Relaxed structures from a DFT study of these cases:
- (diisopropylamino)silane adsorbed on a full inhibitor layer of butanethiol (bound by BuSH → C4H9S* + ½ H2; 5.7 per nm²) on bare Ru(0001)
- the reaction SiH3(NiPr2) → SiH2(NiPr2)* + H* (SiH3(NiPr2) = (diisopropylamino)silane) at a full inhibitor layer of butanethiol (bound by BuSH → C4H9S* + ½ H2; 5.7 per nm²) on bare Ru(0001)
- the reaction SiH3(NiPr2) → SiH3* + NiPr2* (SiH3(NiPr2) = (diisopropylamino)silane) at a full inhibitor layer of butanethiol (bound by BuSH → C4H9S* + ½ H2; 5.7 per nm²) on bare Ru(0001)
- the reaction [C4H9S]* + SiH3(NiPr2) → NiPr2* + [C4H9S]SiH3 (SiH3(NiPr2) = (diisopropylamino)silane) at a full inhibitor layer of butanethiol (bound by BuSH → C4H9S* + ½ H2; 5.7 per nm²) on bare Ru(0001)
- (diisopropylamino)silane adsorbed on a full inhibitor layer of butanethiol (bound by BuSH → C4H9S* + ½ H2; 5.7 per nm²), less one molecule per cell, on bare Ru(0001)
- the reaction SiH3(NiPr2) → SiH2(NiPr2)* + H* (SiH3(NiPr2) = (diisopropylamino)silane) at a full inhibitor layer of butanethiol (bound by BuSH → C4H9S* + ½ H2; 5.7 per nm²), less one molecule per cell, on bare Ru(0001)
- the reaction SiH3(NiPr2) → SiH3* + NiPr2* (SiH3(NiPr2) = (diisopropylamino)silane) at a full inhibitor layer of butanethiol (bound by BuSH → C4H9S* + ½ H2; 5.7 per nm²), less one molecule per cell, on bare Ru(0001)
- the reaction [C4H9S]* + SiH3(NiPr2) → NiPr2* + [C4H9S]SiH3 (SiH3(NiPr2) = (diisopropylamino)silane) at a full inhibitor layer of butanethiol (bound by BuSH → C4H9S* + ½ H2; 5.7 per nm²), less one molecule per cell, on bare Ru(0001)

They can include metastable forms and reference structures, such as a clean host or a free molecule. Learned potentials proposed many of the starting structures, and made any amorphous part.

A slab (C42H98NRu100S9Si), relaxed in r2SCAN+rVV10 with the first 50 atoms held:
251
Lattice="13.485 0 0 -6.7425 11.6784 0 0 0 32.5" pbc="T T F"
Ru 0 1.557 6
Ru 2.697 1.557 6
Ru 5.394 1.557 6
Ru 8.091 1.557 6
Ru 10.788 1.557 6
Ru -1.349 3.893 6
Ru 1.348 3.893 6
Ru 4.045 3.893 6
Ru 6.742 3.893 6
Ru 9.439 3.893 6
Ru -2.697 6.229 6
Ru 0 6.229 6
Ru 2.697 6.229 6
Ru 5.394 6.229 6
Ru 8.091 6.229 6
Ru -4.046 8.564 6
Ru -1.349 8.564 6
Ru 1.348 8.564 6
Ru 4.045 8.564 6
Ru 6.742 8.564 6
Ru -5.394 10.9 6
Ru -2.697 10.9 6
Ru 0 10.9 6
Ru 2.697 10.9 6
Ru 5.394 10.9 6
Ru 1.348 0.779 8.126
Ru 4.045 0.779 8.126
Ru 6.742 0.779 8.126
Ru 9.439 0.779 8.126
Ru 12.136 0.779 8.126
Ru 0 3.114 8.126
Ru 2.697 3.114 8.126
Ru 5.394 3.114 8.126
Ru 8.091 3.114 8.126
Ru 10.788 3.114 8.126
Ru -1.349 5.45 8.126
Ru 1.348 5.45 8.126
Ru 4.045 5.45 8.126
Ru 6.742 5.45 8.126
Ru 9.439 5.45 8.126
Ru -2.697 7.786 8.126
Ru 0 7.786 8.126
Ru 2.697 7.786 8.126
Ru 5.394 7.786 8.126
Ru 8.091 7.786 8.126
Ru -4.046 10.121 8.126
Ru -1.349 10.121 8.126
Ru 1.348 10.121 8.126
Ru 4.045 10.121 8.126
Ru 6.742 10.121 8.126
Ru 2.692 1.568 10.249
Ru 5.388 1.557 10.234
Ru 8.088 1.553 10.238
Ru 10.784 1.558 10.238
Ru -1.36 3.893 10.241
Ru 6.736 3.9 10.246
Ru -2.708 6.238 10.224
Ru -0.006 6.223 10.227
Ru 8.089 6.229 10.245
Ru -4.052 8.572 10.239
Ru -1.347 8.556 10.243
Ru 1.352 8.557 10.247
Ru 4.051 8.562 10.235
Ru -2.706 10.903 10.242
Ru 0.004 10.905 10.245
Ru 2.702 10.899 10.232
Ru 0.011 1.552 10.254
Ru 1.36 3.883 10.252
Ru 4.041 3.895 10.261
Ru 9.443 3.895 10.252
Ru 2.696 6.23 10.263
Ru 5.398 6.237 10.256
Ru 6.737 8.571 10.27
Ru -5.392 10.903 10.264
Ru 5.398 10.897 10.259
Ru 1.354 0.786 12.341
Ru 4.049 0.776 12.298
Ru 6.777 0.775 12.311
Ru 9.434 0.766 12.291
Ru 12.13 0.778 12.311
Ru -0.004 3.134 12.31
Ru 5.408 3.102 12.313
Ru 10.781 3.111 12.316
Ru 8.076 3.153 12.303
Ru -1.358 5.444 12.284
Ru 4.039 5.426 12.333
Ru 9.414 5.431 12.322
Ru 1.325 5.472 12.306
Ru 6.746 5.467 12.284
Ru -2.683 7.748 12.302
Ru 0.007 7.798 12.316
Ru 2.693 7.768 12.32
Ru 5.429 7.766 12.349
Ru 8.081 7.772 12.324
Ru -4.02 10.122 12.327
Ru -1.34 10.116 12.301
Ru 1.34 10.131 12.311
Ru 4.043 10.115 12.318
Ru 2.699 3.144 12.359
Ru 6.75 10.177 12.356
S 5.385 1.498 14.024
S -4.02 8.499 14.011
S 4.028 8.545 14.005
S 0.028 9.318 14.049
S 10.687 1.535 14.051
S -0.194 4.644 14.067
S 3.58 4.263 14.317
S 8.61 4.366 14.273
S -5.852 11.336 14.329
H 7.298 6.238 15.125
H -0.187 1.644 15.207
H 6.396 4.719 15.255
H 2.228 6.019 15.345
H 8.768 1.24 15.429
H -2.056 4.127 15.444
C 7.375 5.183 15.404
C 0 0.654 15.624
C 2.536 5.014 15.646
C 9.833 1.142 15.653
C 4.718 1.361 15.729
H 3.743 1.853 15.666
H 1.644 4.39 15.711
C -1.051 4.478 15.685
H 5.815 9.739 15.742
H 10.062 0.085 15.82
H 12.523 0.173 15.817
C -4.411 8.348 15.8
H 8.002 8.553 15.85
C 3.961 8.684 15.837
H 4.555 0.292 15.891
H -1.684 6.504 15.95
H 1.15 8.415 15.938
C 0.273 9.061 15.853
H 9.252 7.298 16.045
H 3.238 9.481 16.035
H -0.516 3.692 16.226
H 3.558 7.74 16.21
H -0.6 8.5 16.193
H -0.396 11.038 16.25
H 1.342 10.87 16.277
H 5.946 8.107 16.362
C 5.33 9.012 16.401
H -3.773 10.312 16.35
C -1.056 5.77 16.472
H -0.043 6.186 16.497
H 9.944 3.041 16.617
H 5.663 3.07 16.591
C 0.412 10.383 16.583
H 1.801 1.214 16.655
H 6.624 1.605 16.704
H -2.575 9.066 16.675
C -3.648 9.286 16.71
C 5.601 1.994 16.782
C 10.257 2.013 16.814
C 7.899 5.004 16.825
H 8.966 5.263 16.839
C 0.854 0.71 16.883
H 11.345 2.023 16.896
H 4.153 5.648 16.929
C 3.277 4.989 16.971
H 7.846 3.944 17.103
H 3.663 3.979 17.146
H -5.626 11.369 17.189
H 7.225 6.899 17.563
H -0.105 2.435 17.749
C 5.255 9.551 17.827
H 4.573 10.412 17.84
H -2.601 5.251 17.883
C -1.548 5.551 17.901
H 6.114 5.584 17.882
C 7.177 5.848 17.866
C 0.159 1.414 18.046
H 8.56 1.487 18.024
H 2.04 6.42 17.999
C 9.65 1.536 18.129
H 1.468 4.77 18.11
C 2.376 5.385 18.137
C -4.172 9.163 18.141
H -5.25 9.36 18.135
H 6.232 9.951 18.119
C 0.357 10.242 18.103
C 5.048 1.735 18.18
H 3.989 2.018 18.2
H 9.979 0.511 18.336
H 12.698 0.904 18.259
H -1.005 4.707 18.344
H -1.874 7.647 18.342
H 1.569 8.45 18.261
H 5.072 0.659 18.379
H -0.588 9.766 18.378
H 3.877 8.028 18.543
H -4.066 8.128 18.484
H 2.466 9.949 18.48
H 0.34 11.243 18.549
C 1.516 9.454 18.688
C -1.367 6.783 18.776
C 4.806 8.513 18.846
H -3.554 11.14 18.762
H -0.308 7.037 18.872
H 5.563 7.734 18.958
H 1.951 1.976 19.135
H 9.701 3.469 19.106
H 5.737 3.566 19.103
C -3.487 10.109 19.115
H -2.429 9.866 19.226
C 0.999 1.468 19.314
H 6.855 2.214 19.285
C 10.019 2.441 19.296
C 5.796 2.488 19.269
C 7.774 5.697 19.259
H 8.83 5.985 19.263
H 11.101 2.456 19.453
C 3.054 5.232 19.493
H 3.987 5.799 19.534
H 7.714 4.665 19.608
H 1.224 0.464 19.682
H 3.297 4.184 19.687
H -1.768 6.631 19.781
H 4.643 8.96 19.829
H 1.43 9.347 19.772
H 7.26 6.327 19.988
H 0.48 2.007 20.111
H -3.941 10.063 20.107
H 9.548 2.116 20.227
H 12.036 0.029 20.328
H 5.384 2.279 20.259
H 2.412 5.582 20.304
H 7.063 9.785 20.639
H 3.011 11.165 20.958
H 6.565 8.207 21.25
C 7.05 9.142 21.524
Si 4.377 11.444 21.468
H 4.149 7.517 21.63
H 8.085 8.925 21.803
H 0.291 0.151 22.257
H 11.055 1.031 22.261
N 4.888 10.053 22.334
H 2.93 9.456 22.545
C 4.13 7.709 22.703
C 6.303 9.824 22.669
C 3.895 9.191 22.99
H 3.33 7.11 23.143
H 5.072 7.361 23.132
C 7.006 11.114 23.085
H -5.445 10.913 23.371
H 6.324 9.151 23.532
H 6.495 11.587 23.926
C 3.797 9.457 24.493
H 3.574 10.508 24.683
H 3.011 8.849 24.944
H 4.733 9.212 25.001

A slab (C42H98NRu100S9Si), relaxed in r2SCAN+rVV10 with the first 50 atoms held:
251
Lattice="13.485 0 0 -6.7425 11.6784 0 0 0 32.5" pbc="T T F"
Ru 0 1.557 6
Ru 2.697 1.557 6
Ru 5.394 1.557 6
Ru 8.091 1.557 6
Ru 10.788 1.557 6
Ru -1.349 3.893 6
Ru 1.348 3.893 6
Ru 4.045 3.893 6
Ru 6.742 3.893 6
Ru 9.439 3.893 6
Ru -2.697 6.229 6
Ru 0 6.229 6
Ru 2.697 6.229 6
Ru 5.394 6.229 6
Ru 8.091 6.229 6
Ru -4.046 8.564 6
Ru -1.349 8.564 6
Ru 1.348 8.564 6
Ru 4.045 8.564 6
Ru 6.742 8.564 6
Ru -5.394 10.9 6
Ru -2.697 10.9 6
Ru 0 10.9 6
Ru 2.697 10.9 6
Ru 5.394 10.9 6
Ru 1.348 0.779 8.126
Ru 4.045 0.779 8.126
Ru 6.742 0.779 8.126
Ru 9.439 0.779 8.126
Ru 12.136 0.779 8.126
Ru 0 3.114 8.126
Ru 2.697 3.114 8.126
Ru 5.394 3.114 8.126
Ru 8.091 3.114 8.126
Ru 10.788 3.114 8.126
Ru -1.349 5.45 8.126
Ru 1.348 5.45 8.126
Ru 4.045 5.45 8.126
Ru 6.742 5.45 8.126
Ru 9.439 5.45 8.126
Ru -2.697 7.786 8.126
Ru 0 7.786 8.126
Ru 2.697 7.786 8.126
Ru 5.394 7.786 8.126
Ru 8.091 7.786 8.126
Ru -4.046 10.121 8.126
Ru -1.349 10.121 8.126
Ru 1.348 10.121 8.126
Ru 4.045 10.121 8.126
Ru 6.742 10.121 8.126
Ru 8.094 1.55 10.24
Ru 5.39 1.559 10.236
Ru 10.779 1.56 10.24
Ru -1.359 3.891 10.248
Ru 6.732 3.896 10.246
Ru 9.448 3.896 10.25
Ru -2.701 6.234 10.234
Ru -0.004 6.223 10.229
Ru 5.397 6.24 10.246
Ru 8.092 6.23 10.24
Ru -4.05 8.57 10.235
Ru -1.346 8.553 10.244
Ru 1.352 8.554 10.25
Ru 4.055 8.566 10.236
Ru -2.708 10.902 10.24
Ru 0.008 10.905 10.243
Ru 2.701 10.9 10.237
Ru 0.01 1.558 10.262
Ru 2.688 1.573 10.251
Ru 1.357 3.885 10.256
Ru 4.037 3.892 10.258
Ru 2.698 6.23 10.252
Ru 6.739 8.573 10.268
Ru -5.393 10.908 10.261
Ru 5.393 10.898 10.265
Ru 1.357 0.785 12.337
Ru 4.051 0.771 12.291
Ru 6.781 0.768 12.305
Ru 9.435 0.769 12.306
Ru 12.133 0.782 12.316
Ru -0.017 3.134 12.32
Ru 5.399 3.095 12.318
Ru 10.778 3.112 12.322
Ru 8.076 3.155 12.297
Ru -1.332 5.434 12.284
Ru 4.046 5.416 12.317
Ru 9.41 5.436 12.32
Ru 1.3 5.485 12.312
Ru 6.749 5.468 12.276
Ru -2.681 7.748 12.31
Ru 0.001 7.807 12.317
Ru 2.7 7.76 12.323
Ru 5.426 7.766 12.339
Ru 8.081 7.771 12.318
Ru -4.026 10.122 12.323
Ru -1.35 10.115 12.292
Ru 1.344 10.122 12.314
Ru 4.043 10.114 12.325
Ru 2.683 3.145 12.364
Ru 6.747 10.178 12.351
S 5.402 1.452 14.02
S -4.039 8.501 14.008
S 4.064 8.532 14.013
S 10.648 1.587 14.084
S 0.028 9.321 14.065
S -0.022 4.646 14.165
S 3.65 4.242 14.293
S 8.503 4.426 14.259
S -5.826 11.376 14.335
H 7.058 6.25 15.013
H -1.55 6.319 15.037
H 6.227 4.684 15.096
H -2.194 4.687 15.233
H 0.333 1.826 15.321
C 7.17 5.199 15.304
H 2.093 5.854 15.287
H 8.682 1.755 15.423
C -1.305 5.306 15.37
C 0.177 0.794 15.644
C 2.972 5.31 15.638
H 12.588 0.611 15.686
C 4.732 1.161 15.704
C 9.71 1.493 15.684
H 3.723 1.581 15.664
H 1.188 8.058 15.707
H 4.472 10.711 15.702
H 4.654 0.073 15.791
H 3.78 6.023 15.803
C -4.441 8.301 15.789
C 0.318 8.718 15.778
H 7.977 8.534 15.866
C 4.176 8.613 15.852
H 9.739 0.437 15.967
H 9.191 7.235 15.983
H -0.552 8.107 16.029
H 5.932 9.818 16.044
H 4.71 7.716 16.165
H 3.149 8.561 16.224
C 4.867 9.881 16.295
H 1.336 10.493 16.43
H 10.061 3.43 16.508
H -2.547 8.98 16.547
H -3.792 10.218 16.485
H 5.627 2.865 16.637
C -3.614 9.164 16.718
H 6.583 1.392 16.778
C 5.559 1.784 16.807
H 11.354 2.286 16.835
C 10.266 2.389 16.773
H 1.802 3.913 16.769
C 7.56 5.068 16.768
C -0.79 5.291 16.794
H 0.184 5.786 16.835
C 0.511 9.851 16.764
H -0.385 10.484 16.766
H 1.936 0.654 16.875
C 2.711 4.511 16.9
H 8.552 5.508 16.929
C 0.854 0.503 16.975
H 7.651 4.009 17.034
H 3.529 3.797 17.054
H -0.634 4.258 17.125
H -6.023 11.123 17.234
H 6.379 6.769 17.318
H -1.884 7.035 17.393
H 5.586 5.232 17.597
H -2.741 5.537 17.665
C 6.55 5.75 17.682
C -1.752 6.003 17.738
C 4.677 10.151 17.785
H 0.53 2.423 17.885
H 8.539 2.045 18.002
H 1.85 6.182 17.968
H 3.606 10.274 17.99
H 5.144 11.108 18.032
C 0.334 1.371 18.118
H 3.873 1.796 18.136
C 9.629 2.059 18.12
C 2.595 5.397 18.14
H 12.73 1.278 18.19
C 4.928 1.501 18.167
H 1.721 8.78 18.188
C -3.973 8.868 18.172
C 0.779 9.343 18.177
H 4.932 0.42 18.337
H 3.547 5.92 18.294
H -5.04 9.072 18.322
H 9.916 1.043 18.413
H -3.842 7.796 18.36
H 6.291 8.851 18.415
H -0.001 8.626 18.458
H 4.696 8.123 18.584
C 5.251 9.06 18.679
H 9.74 4.059 18.947
H 1.555 11.236 18.894
H -2.086 9.497 19.032
C 6.998 5.801 19.136
H -3.34 10.74 19.05
C 10.01 3.037 19.221
H 5.568 3.297 19.189
C -1.281 6.005 19.185
H 7.898 6.412 19.241
C -3.156 9.671 19.171
C 0.831 10.474 19.194
C 5.621 2.213 19.319
H 1.271 4.102 19.262
H -0.304 6.486 19.279
H -0.14 10.966 19.282
H 2.046 1.144 19.434
H 6.677 1.937 19.38
H 11.087 3.014 19.407
C 2.233 4.604 19.387
C 0.962 1.009 19.457
H 7.233 4.803 19.514
H 2.982 3.834 19.592
H -1.18 4.987 19.568
H 5.229 9.351 19.731
H -5.976 11.639 19.706
H 6.227 6.231 19.781
H -1.98 6.537 19.835
H 9.504 2.803 20.16
H -3.405 9.405 20.201
H 1.119 10.121 20.186
H 3.637 10.933 20.23
H 0.569 1.626 20.269
H 5.159 1.969 20.278
H 2.161 5.245 20.268
H 2.419 8.246 20.733
H 11.754 0.194 20.844
C 3.983 11.56 21.05
H 10.103 0.778 21.072
H 4.006 8.094 21.497
C 2.933 7.973 21.657
H 2.753 6.914 21.854
H 8.044 0.871 22.257
H 4.571 9.952 22.318
C 3.889 10.807 22.373
N 2.538 10.257 22.571
H -0.04 10.545 22.571
C 2.438 8.814 22.834
H 1.367 8.607 22.947
Si 1.199 11.255 22.977
H 12.114 0.349 23.386
C 11.086 0.009 23.536
H 10.456 0.9 23.614
C 3.126 8.396 24.134
H 4.206 8.558 24.077
H 2.964 7.334 24.334
H 1.057 11.581 24.429
H 4.289 11.15 24.483
H 2.74 8.968 24.979

A slab (C38H89NRu100S8Si), relaxed in r2SCAN+rVV10 with the first 50 atoms held:
237
Lattice="13.485 0 0 -6.7425 11.6784 0 0 0 32.5" pbc="T T F"
Ru 0 1.557 6
Ru 2.697 1.557 6
Ru 5.394 1.557 6
Ru 8.091 1.557 6
Ru 10.788 1.557 6
Ru -1.349 3.893 6
Ru 1.348 3.893 6
Ru 4.045 3.893 6
Ru 6.742 3.893 6
Ru 9.439 3.893 6
Ru -2.697 6.229 6
Ru 0 6.229 6
Ru 2.697 6.229 6
Ru 5.394 6.229 6
Ru 8.091 6.229 6
Ru -4.046 8.564 6
Ru -1.349 8.564 6
Ru 1.348 8.564 6
Ru 4.045 8.564 6
Ru 6.742 8.564 6
Ru -5.394 10.9 6
Ru -2.697 10.9 6
Ru 0 10.9 6
Ru 2.697 10.9 6
Ru 5.394 10.9 6
Ru 1.348 0.779 8.126
Ru 4.045 0.779 8.126
Ru 6.742 0.779 8.126
Ru 9.439 0.779 8.126
Ru 12.136 0.779 8.126
Ru 0 3.114 8.126
Ru 2.697 3.114 8.126
Ru 5.394 3.114 8.126
Ru 8.091 3.114 8.126
Ru 10.788 3.114 8.126
Ru -1.349 5.45 8.126
Ru 1.348 5.45 8.126
Ru 4.045 5.45 8.126
Ru 6.742 5.45 8.126
Ru 9.439 5.45 8.126
Ru -2.697 7.786 8.126
Ru 0 7.786 8.126
Ru 2.697 7.786 8.126
Ru 5.394 7.786 8.126
Ru 8.091 7.786 8.126
Ru -4.046 10.121 8.126
Ru -1.349 10.121 8.126
Ru 1.348 10.121 8.126
Ru 4.045 10.121 8.126
Ru 6.742 10.121 8.126
Ru 5.388 1.559 10.237
Ru 8.093 1.555 10.243
Ru 10.789 1.559 10.233
Ru -1.359 3.891 10.243
Ru 6.738 3.9 10.248
Ru -2.707 6.242 10.231
Ru -0.006 6.224 10.231
Ru 5.399 6.234 10.25
Ru -4.047 8.569 10.236
Ru 4.052 8.563 10.233
Ru -5.388 10.907 10.25
Ru -2.699 10.906 10.235
Ru 0.004 10.906 10.248
Ru 2.704 10.904 10.236
Ru 0.006 1.545 10.255
Ru 2.685 1.561 10.255
Ru 1.359 3.884 10.253
Ru 4.043 3.89 10.258
Ru 9.445 3.896 10.255
Ru 2.697 6.229 10.263
Ru 8.093 6.232 10.253
Ru -1.357 8.559 10.256
Ru 1.355 8.556 10.252
Ru 6.745 8.565 10.26
Ru 5.395 10.901 10.263
Ru 1.351 0.777 12.3
Ru 4.028 0.768 12.317
Ru 6.785 0.779 12.315
Ru 9.454 0.767 12.305
Ru 0.01 3.115 12.316
Ru 5.409 3.103 12.318
Ru 10.788 3.099 12.324
Ru 8.087 3.159 12.312
Ru -1.353 5.448 12.291
Ru 4.042 5.419 12.325
Ru 9.426 5.427 12.322
Ru 1.325 5.47 12.306
Ru 6.743 5.466 12.281
Ru -2.697 7.765 12.329
Ru 0 7.798 12.32
Ru 2.699 7.767 12.325
Ru 5.431 7.765 12.338
Ru 8.069 7.791 12.336
Ru -4.04 10.138 12.307
Ru -1.34 10.116 12.307
Ru 1.345 10.133 12.317
Ru 4.049 10.119 12.317
Ru 6.762 10.16 12.286
Ru 12.183 0.746 12.352
Ru 2.697 3.137 12.364
S 5.382 1.501 14.03
S 4.063 8.556 14.006
S 0.012 9.323 14.049
S 10.74 1.537 14.076
S -0.172 4.622 14.061
S -4.091 8.634 14.069
S 3.562 4.284 14.317
S 8.646 4.376 14.278
H 7.045 6.186 14.775
H -4.308 11.414 14.903
H -5.889 10.712 15.063
H 2.296 6.16 15.228
C 7.357 5.262 15.281
H 8.752 1.507 15.384
H -1.977 3.996 15.431
H 6.489 4.601 15.355
H 5.115 10.665 15.502
C 9.774 1.212 15.635
C 2.568 5.168 15.602
C -4.93 10.819 15.585
H 9.807 0.126 15.742
C 4.707 1.376 15.743
H 3.717 1.832 15.666
C -1.022 4.459 15.68
H 1.654 4.593 15.747
H -1.819 6.438 15.713
C -4.294 9.454 15.742
C 4.079 8.825 15.828
H 4.585 0.304 15.924
H 1.518 1.856 15.913
C 0.073 9.105 15.877
H -0.045 1.097 16.111
H 0.818 8.326 16.059
H 3.072 9.182 16.066
H 6.127 9.381 16.136
H -0.211 11.203 16.112
H -0.91 8.714 16.154
H -3.281 9.515 16.155
C 5.136 9.84 16.225
H -0.429 3.763 16.283
H 4.227 7.845 16.285
C -1.205 5.797 16.36
H -4.888 8.771 16.358
H 1.428 10.685 16.39
H 8.841 6.222 16.492
H -0.234 6.293 16.469
C 0.921 1.248 16.602
H 5.629 3.119 16.567
C 7.972 5.567 16.636
C 0.384 10.414 16.577
H 10.302 3.008 16.664
H 4.315 5.732 16.719
H 6.565 1.649 16.796
C 5.547 2.053 16.803
C 10.291 1.933 16.861
C 3.359 5.228 16.893
C -5.144 11.589 16.882
H 11.325 1.637 17.073
H 8.358 4.634 17.07
H 3.607 4.208 17.211
H 6.584 7.123 17.178
H 2.562 0.07 17.382
H 0.759 1.821 17.519
H -2.811 5.113 17.614
C 6.994 6.203 17.615
C 4.92 10.379 17.637
H -5.755 10.999 17.575
C -1.859 5.641 17.73
H 2.446 6.983 17.73
H 3.893 10.752 17.713
H 6.145 5.528 17.754
H -2.752 7.61 17.801
H 5.565 11.249 17.791
H 8.411 2.074 17.878
C 2.595 5.933 18.009
C 9.412 1.678 18.082
H 1.592 5.496 18.093
C 0.117 10.376 18.08
H 9.287 0.601 18.237
C 4.921 1.877 18.185
H 3.887 2.244 18.159
H -0.932 10.102 18.248
H 4.853 0.806 18.411
H -1.23 5.005 18.364
C -2.102 6.978 18.413
H 0.902 8.39 18.507
H 0.237 11.388 18.481
H -1.165 7.519 18.568
H 4.548 8.476 18.627
H 6.22 9.03 18.719
C 5.178 9.362 18.738
H 2.077 9.687 18.705
C 1.025 9.421 18.845
H 8.447 7.226 18.86
C 7.636 6.501 18.963
H 5.807 3.653 19.057
H -3.064 9.666 19.14
H 10.071 3.399 19.224
C 9.971 2.318 19.345
C 5.694 2.59 19.286
H 4.32 6.248 19.29
H -4.822 9.774 19.294
H 6.696 2.169 19.401
H 8.06 5.592 19.398
C 3.305 5.845 19.353
H -2.581 6.855 19.386
H 10.963 1.917 19.576
H 3.037 0.278 19.718
H -0.207 0.479 19.696
H 3.386 4.806 19.681
H 6.914 6.906 19.677
H 4.983 9.787 19.725
C -3.882 9.838 19.844
H 0.816 9.443 19.917
H 1.487 2.118 20.095
H 2.774 6.401 20.128
H 9.328 2.135 20.209
H 5.185 2.509 20.248
C -3.733 11.203 20.515
H -3.857 9.026 20.576
H -1.569 11.132 20.602
Si 0.729 1.009 20.735
H 7.012 9.335 21.34
C -2.413 11.302 21.276
N -4.883 11.558 21.358
H 4.438 0.611 21.726
H -0.116 1.537 21.835
H -2.355 10.555 22.071
H 6.142 10.587 22.237
C 6.991 9.897 22.275
H -4.38 9.922 22.521
C -5.187 10.66 22.482
H 6.809 9.2 23.097
H 0.765 0.483 23.832
C -5.184 11.412 23.81
H 2.511 0.243 23.957
H -5.347 10.726 24.645
